Relaxed structures: Fm-3m PbS(111) on P-3m1 CaCd2P2(0001)

2 cells of PbS(111) on 2 of CaCd2P2(0001), with [10-1] along [11-20]; the film is strained by +1.8% and +1.8% in the plane and −2.1% along its normal. The learned potential PET-MAD placed the film on the substrate, for up to three pairs of terminations. DFT then relaxed up to 6 Å on each side of the interface, with the rest of the substrate held and the rest of the film rigid, and the same atoms of each slab alone.

The interface (8 Ca, 16 Cd, 16 P, 14 Pb and 14 S atoms), relaxed in r2SCAN+rVV10:
68
Lattice="4.2774 0 0 0 7.4086 0 0 0 64" pbc="T T F"
Cd 2.136 1.237 6.895
Cd 4.275 4.941 6.895
P 4.274 2.471 7.434
P 2.135 6.176 7.434
Ca 0 0.002 9.218
Ca 2.139 3.706 9.218
P 2.139 1.235 10.876
P 0 4.939 10.876
Cd 0 2.47 11.713
Cd 2.139 6.174 11.713
Cd 2.139 1.235 13.644
Cd 0 4.939 13.644
P 0 2.47 14.504
P 2.139 6.174 14.504
Ca 0 0 16.184
Ca 2.139 3.704 16.184
P 2.139 1.235 17.864
P 0 4.939 17.864
Cd 0 2.47 18.724
Cd 2.139 6.174 18.724
Cd 2.139 1.235 20.655
Cd 0 4.939 20.655
P 0 2.47 21.514
P 2.139 6.174 21.514
Ca 0 0 23.195
Ca 2.139 3.704 23.195
P 2.139 1.235 24.875
P 0 4.939 24.875
Cd 0 2.47 25.734
Cd 2.139 6.174 25.734
Cd 2.139 1.235 27.666
Cd 0 4.939 27.666
P 0 2.468 28.516
P 2.139 6.167 28.506
Ca 2.139 3.756 30.199
Ca 0 7.352 30.16
P 2.14 1.249 31.742
P 0 4.947 32.045
Cd 0.002 2.299 32.574
Cd 2.137 6.404 32.841
Pb 2.142 3.747 34.321
S 0.002 2.352 35.515
S 2.141 6.205 35.545
Pb 2.142 1.186 37.194
Pb 0.003 5.024 37.215
S 2.142 3.686 38.888
S 0.003 7.384 38.886
Pb 0.003 2.457 40.57
Pb 2.142 6.162 40.57
S 2.142 1.222 42.249
S 0.003 4.927 42.249
Pb 2.142 3.692 43.929
Pb 0.003 7.396 43.929
S 0.003 2.457 45.608
S 2.142 6.162 45.608
Pb 2.142 1.222 47.288
Pb 0.003 4.927 47.288
S 2.142 3.692 48.967
S 0.003 7.396 48.967
Pb 0.003 2.457 50.647
Pb 2.142 6.162 50.647
S 2.143 1.339 52.305
S 0.005 4.823 52.383
Pb 2.143 3.683 54.025
Pb 0.005 7.348 54.025
S 2.148 6.319 55.626
S 0.006 2.234 55.82
Pb 2.145 1.045 57.124

The strained slab of Fm-3m PbS(111) alone (14 Pb and 14 S atoms), relaxed in r2SCAN+rVV10:
28
Lattice="4.2774 0 0 0 7.4086 0 0 0 38.4" pbc="T T F"
Pb 2.144 3.843 7.732
S 0.005 2.635 9.017
S 2.143 6.013 9.186
Pb 2.144 1.238 10.82
Pb 0.004 4.99 10.782
S 0.004 0.072 12.438
S 2.142 3.579 12.506
Pb 0.004 2.45 14.162
Pb 2.142 6.155 14.162
S 2.142 1.216 15.841
S 0.004 4.92 15.841
Pb 2.142 3.685 17.52
Pb 0.004 7.389 17.52
S 0.004 2.45 19.2
S 2.142 6.155 19.2
Pb 2.142 1.216 20.88
Pb 0.004 4.92 20.88
S 2.142 3.685 22.559
S 0.004 7.389 22.559
Pb 0.004 2.45 24.239
Pb 2.142 6.155 24.239
S 2.144 1.332 25.896
S 0.006 4.816 25.974
Pb 2.144 3.676 27.617
Pb 0.006 7.341 27.617
S 2.148 6.312 29.217
S 0.007 2.228 29.412
Pb 2.146 1.038 30.716
